Relaxed structures from a DFT study of one Al atom on free-standing monolayer 1H-WSe2 with a vacancy of one W and three of its Se neighbours (cut from the upper face)

They can include metastable forms and reference structures, such as a clean host or a free molecule. Learned potentials proposed many of the starting structures, and made any amorphous part.

A slab (AlSe51W26, net moment 1 μB), relaxed in r2SCAN+rVV10:
78
Lattice="14.8463 8.5715 0 -14.8463 8.5715 0 0 0 17" pbc="T T F"
Se 11.512 10.486 6.744
Se -1.677 4.78 6.791
Se 1.688 4.789 6.813
Se 9.86 7.619 6.792
Se -11.527 10.449 6.83
Se -3.313 13.271 6.812
Se 0.024 13.315 6.828
Se -4.977 4.75 6.894
Se 4.949 4.761 6.883
Se -9.96 7.619 6.904
Se -6.631 7.606 6.911
Se -3.328 7.611 6.883
Se -0.006 7.626 6.874
Se 3.302 7.636 6.892
Se 6.583 7.633 6.883
Se -8.262 10.463 6.896
Se -4.971 10.45 6.892
Se -1.658 10.462 6.883
Se 1.645 10.481 6.895
Se 4.934 10.497 6.91
Se 8.235 10.492 6.894
Se -6.616 13.321 6.875
Se 6.562 13.345 6.927
Se 3.259 13.375 6.904
Se 0.076 1.781 6.998
Se -1.51 16.174 7.006
Al 0.856 16.643 7.669
W -1.664 2.858 8.368
W 1.687 2.918 8.443
W 11.53 8.568 8.369
W -1.693 14.206 8.442
W 4.927 2.859 8.546
W -3.293 5.692 8.534
W -0.002 5.676 8.497
W 3.287 5.718 8.546
W 6.594 5.726 8.542
W -1.671 8.554 8.541
W 8.261 8.562 8.534
W -3.318 11.422 8.546
W -0.022 11.432 8.545
W 9.941 11.393 8.526
W -4.925 14.292 8.498
W -6.611 5.705 8.576
W -11.554 8.643 8.56
W -8.285 8.563 8.574
W -4.966 8.554 8.566
W 1.642 8.572 8.552
W 4.946 8.581 8.565
W -6.611 11.421 8.553
W 6.591 11.429 8.576
W 3.279 11.451 8.573
W 1.573 14.244 8.558
W 4.891 14.31 8.584
Se 1.336 16.364 10.032
Se -1.617 4.659 10.138
Se 9.993 7.628 10.139
Se 11.749 10.35 10.115
Se 3.2 1.952 10.216
Se -4.925 4.718 10.207
Se 1.61 4.734 10.182
Se 4.945 4.768 10.208
Se 8.268 4.783 10.186
Se -6.62 7.612 10.238
Se -3.303 7.584 10.214
Se -0.016 7.577 10.185
Se 3.288 7.615 10.221
Se 6.617 7.626 10.215
Se -8.274 10.482 10.222
Se -4.96 10.473 10.221
Se -1.665 10.461 10.207
Se 1.622 10.482 10.221
Se 4.934 10.484 10.237
Se 8.289 10.463 10.207
Se 6.57 13.34 10.235
Se -3.303 13.367 10.182
Se -0.099 13.382 10.215
Se -9.961 7.641 10.256
Se 3.238 13.365 10.253

A slab (AlSe51W26, net moment 1 μB), relaxed in r2SCAN+rVV10:
78
Lattice="14.8463 8.5715 0 -14.8463 8.5715 0 0 0 17" pbc="T T F"
Al -1.368 0.792 5.902
Se -1.664 4.847 7.601
Se 1.69 4.81 7.643
Se 9.817 7.588 7.601
Se -3.321 13.275 7.643
Se -3.229 1.865 7.658
Se -4.953 4.741 7.743
Se 4.937 4.747 7.722
Se -9.942 7.6 7.746
Se -3.317 7.63 7.729
Se 3.312 7.648 7.728
Se 6.58 7.629 7.729
Se 0.009 7.666 7.707
Se -11.555 10.407 7.697
Se -8.265 10.448 7.734
Se -4.968 10.45 7.728
Se -1.643 10.493 7.722
Se 1.665 10.505 7.733
Se 8.263 10.49 7.743
Se -6.635 13.301 7.707
Se 0.056 13.375 7.697
Se 3.293 13.382 7.746
Se -8.263 4.77 7.786
Se -6.613 7.596 7.754
Se 4.961 10.5 7.754
Se 0.063 1.712 7.952
Se -1.448 16.233 7.957
W -1.523 3 9.21
W 11.487 8.391 9.21
W 1.658 2.959 9.282
W 0.002 5.715 9.326
W -1.732 14.226 9.283
W -4.949 14.283 9.326
W -4.88 2.817 9.374
W -9.937 5.737 9.438
W -6.582 5.702 9.427
W -3.273 5.703 9.378
W 3.287 5.73 9.381
W 6.585 5.712 9.378
W -11.563 8.56 9.423
W -8.268 8.554 9.41
W -4.96 8.562 9.408
W -1.654 8.584 9.378
W 1.659 8.595 9.389
W 4.951 8.585 9.408
W 8.271 8.554 9.379
W -9.923 11.41 9.382
W -6.614 11.408 9.39
W -3.319 11.431 9.381
W 6.617 11.421 9.427
W 0.003 11.46 9.382
W 3.305 11.454 9.41
W 1.651 14.305 9.422
Se -13.704 7.912 10.327
Se -3.001 1.733 10.873
Se 3.17 1.935 11.026
Se -1.587 4.721 11.02
Se 1.602 4.761 11.025
Se 4.934 4.753 11.043
Se 8.255 4.767 11.021
Se -0.001 7.61 11.021
Se 9.964 7.586 11.019
Se -1.649 10.493 11.043
Se -3.322 13.374 11.025
Se -0.09 13.43 11.027
Se -4.891 4.705 11.054
Se -8.25 4.763 11.089
Se -6.603 7.611 11.085
Se -3.287 7.605 11.052
Se 3.293 7.622 11.061
Se 6.616 7.616 11.052
Se -9.957 7.663 11.098
Se -8.276 10.476 11.059
Se -4.955 10.479 11.061
Se 1.635 10.5 11.059
Se 4.953 10.484 11.085
Se 8.326 10.454 11.054
Se 3.231 13.363 11.098

A slab (AlSe51W26, net moment 1 μB), relaxed in r2SCAN+rVV10:
78
Lattice="14.8463 8.5715 0 -14.8463 8.5715 0 0 0 17" pbc="T T F"
Se 0.085 1.854 6.729
Se -1.569 16.139 6.724
Se -1.657 4.749 6.83
Se 1.67 4.769 6.838
Se 9.903 7.629 6.829
Se 11.55 10.473 6.845
Se -3.297 13.309 6.837
Se 4.94 4.744 6.903
Se -4.957 4.751 6.924
Se -9.943 7.593 6.907
Se -6.61 7.609 6.935
Se -3.305 7.61 6.912
Se 0.003 7.634 6.893
Se 3.308 7.619 6.916
Se 6.602 7.626 6.912
Se -11.569 10.391 6.897
Se -8.259 10.461 6.912
Se -4.946 10.466 6.916
Se -1.639 10.49 6.903
Se 1.655 10.491 6.913
Se 4.95 10.489 6.936
Se 8.252 10.486 6.924
Se -6.612 13.321 6.893
Se 0.061 13.393 6.896
Se 3.297 13.384 6.908
Se 6.584 13.34 6.96
W -1.56 2.833 8.44
W 11.611 8.503 8.439
W 1.574 2.885 8.452
W -0.002 5.682 8.516
W 9.923 5.729 8.515
Al 14.294 8.881 8.512
W -1.713 14.335 8.451
W -4.916 2.837 8.57
W 4.927 2.844 8.564
W -9.937 5.736 8.61
W -6.591 5.709 8.605
W -3.275 5.684 8.563
W 3.28 5.69 8.565
W 6.593 5.712 8.563
W -11.554 8.524 8.597
W -8.279 8.561 8.583
W -4.945 8.566 8.587
W -1.651 8.575 8.564
W 1.652 8.575 8.572
W 4.954 8.569 8.587
W 8.285 8.563 8.562
W -6.602 11.422 8.571
W 6.606 11.422 8.606
W -3.289 11.454 8.564
W -0.001 11.453 8.565
W 3.291 11.459 8.583
W 1.684 14.315 8.596
Se -13.602 7.854 9.828
Se -3.133 1.808 10.151
Se 3.16 1.923 10.181
Se -4.91 4.731 10.246
Se -1.589 4.655 10.185
Se 1.584 4.7 10.199
Se 4.938 4.746 10.231
Se 8.273 4.78 10.207
Se -3.28 7.593 10.234
Se -0.005 7.586 10.207
Se 3.291 7.597 10.237
Se 6.629 7.613 10.234
Se 10.019 7.617 10.184
Se -8.271 10.482 10.236
Se -4.936 10.492 10.236
Se -1.643 10.491 10.231
Se 1.631 10.491 10.236
Se 8.293 10.455 10.246
Se -3.28 13.419 10.198
Se -0.088 13.445 10.181
Se -8.255 4.765 10.267
Se -6.605 7.626 10.255
Se -9.952 7.656 10.276
Se 4.939 10.476 10.255
Se 3.238 13.36 10.276

A slab (AlSe51W26, net moment 1 μB), relaxed in r2SCAN+rVV10:
78
Lattice="14.8463 8.5715 0 -14.8463 8.5715 0 0 0 17" pbc="T T F"
Se -1.651 16.148 6.706
Se -3.306 1.914 6.805
Se -1.657 4.779 6.838
Se 9.87 7.623 6.805
Se -3.273 13.297 6.819
Se -4.957 4.756 6.938
Se 1.694 4.769 6.861
Se 4.949 4.752 6.912
Se -9.982 7.597 6.944
Se -6.626 7.609 6.945
Se -3.309 7.615 6.916
Se 0.014 7.624 6.911
Se 3.318 7.632 6.927
Se 6.597 7.637 6.914
Se -11.543 10.387 6.907
Se -8.258 10.46 6.914
Se -4.948 10.46 6.907
Se -1.63 10.473 6.897
Se 1.674 10.485 6.922
Se 8.257 10.502 6.93
Se -6.605 13.321 6.886
Se 0.075 13.343 6.866
Se 3.283 13.399 6.935
Se -8.27 4.778 6.971
Se 4.952 10.508 6.951
Se 0.08 1.728 7.115
Al 0.341 16.577 8.015
W -1.63 2.877 8.431
W 11.567 8.527 8.381
W -1.645 14.296 8.433
W 1.699 2.912 8.507
W 0.012 5.678 8.544
W -3.285 11.442 8.55
W -4.905 14.297 8.497
W -4.889 2.827 8.568
W -6.596 5.711 8.616
W -3.274 5.701 8.577
W 3.297 5.714 8.583
W 6.608 5.72 8.563
W -11.634 8.53 8.609
W -8.292 8.569 8.596
W -4.952 8.57 8.589
W -1.65 8.571 8.568
W 1.662 8.579 8.585
W 4.961 8.584 8.598
W 8.287 8.565 8.559
W -9.903 11.417 8.573
W -6.594 11.424 8.566
W 0.01 11.44 8.562
W 6.61 11.435 8.617
W 3.29 11.468 8.607
W 4.902 14.308 8.633
W 1.642 14.358 8.582
Se 11.763 10.327 10.138
Se 3.225 1.911 10.231
Se -4.907 4.726 10.248
Se -1.604 4.678 10.197
Se 1.626 4.738 10.235
Se 4.962 4.758 10.234
Se -3.289 7.607 10.242
Se -0.001 7.592 10.218
Se 6.64 7.621 10.236
Se 10.021 7.616 10.156
Se -13.517 7.841 10.206
Se -8.255 10.488 10.243
Se -4.931 10.498 10.233
Se -1.644 10.489 10.225
Se 8.31 10.458 10.244
Se -6.551 13.356 10.197
Se -3.245 13.41 10.167
Se -0.054 13.417 10.19
Se -8.255 4.771 10.282
Se -6.612 7.631 10.262
Se 3.306 7.618 10.254
Se -9.981 7.663 10.28
Se 1.636 10.493 10.25
Se 4.946 10.49 10.27
Se 3.224 13.388 10.294

A slab (AlSe51W26, net moment 1 μB), relaxed in r2SCAN+rVV10:
78
Lattice="14.8463 8.5715 0 -14.8463 8.5715 0 0 0 17" pbc="T T F"
Se -1.633 4.826 6.444
Se 9.84 7.614 6.44
Se -3.331 13.292 6.445
Se -3.227 1.884 6.472
Se 1.702 4.792 6.488
Se 4.95 4.768 6.549
Se 8.223 4.753 6.523
Se -3.285 7.648 6.544
Se 0.029 7.67 6.532
Se 3.324 7.665 6.544
Se 6.6 7.651 6.546
Se -11.544 10.416 6.532
Se -4.943 10.471 6.546
Se -1.613 10.526 6.527
Se 0.099 13.459 6.527
Se -1.592 16.183 6.478
Se -8.228 4.79 6.602
Se -4.917 4.757 6.568
Se -9.917 7.62 6.572
Se -6.587 7.615 6.571
Se -8.249 10.474 6.557
Se 1.679 10.541 6.55
Se 4.985 10.522 6.57
Se 8.296 10.511 6.562
Se 3.34 13.409 6.551
Se 0.076 1.589 6.978
W 11.552 8.427 8.018
W -1.756 14.325 8.046
W 1.688 2.942 8.139
W -1.541 2.966 8.056
W 9.908 5.729 8.146
W -4.842 2.825 8.196
W 4.94 2.862 8.214
W -6.554 5.721 8.247
W -3.245 5.73 8.202
W 0.026 5.72 8.163
W 6.602 5.734 8.2
W 3.306 5.752 8.209
W -8.239 8.576 8.23
W -4.931 8.579 8.223
W -1.631 8.615 8.195
W 1.676 8.621 8.205
W 4.966 8.606 8.222
W 8.286 8.58 8.195
W -6.591 11.435 8.207
W 6.644 11.444 8.246
W -3.28 11.458 8.187
W 0.012 11.513 8.189
W 3.328 11.485 8.222
W -9.9 5.751 8.26
W -11.539 8.58 8.253
W 1.74 14.35 8.251
Se -13.662 7.904 9.219
Se -3.006 1.74 9.736
Se -1.576 4.735 9.842
Se 8.268 4.787 9.847
Se 0.02 7.634 9.839
Se 9.973 7.606 9.834
Se -3.309 13.4 9.84
Se -0.073 13.519 9.81
Se 3.214 1.94 9.877
Se -4.862 4.729 9.874
Se -8.216 4.781 9.911
Se 1.634 4.779 9.86
Se 4.955 4.78 9.87
Se -6.573 7.632 9.903
Se -3.258 7.634 9.872
Se 6.63 7.639 9.869
Se -9.922 7.679 9.918
Se 3.308 7.654 9.88
Se -8.246 10.499 9.879
Se -4.923 10.502 9.868
Se -1.617 10.529 9.858
Se 1.644 10.541 9.863
Se 4.973 10.505 9.896
Se 8.345 10.478 9.874
Se 3.279 13.374 9.928
Al -2.089 15.785 10.56
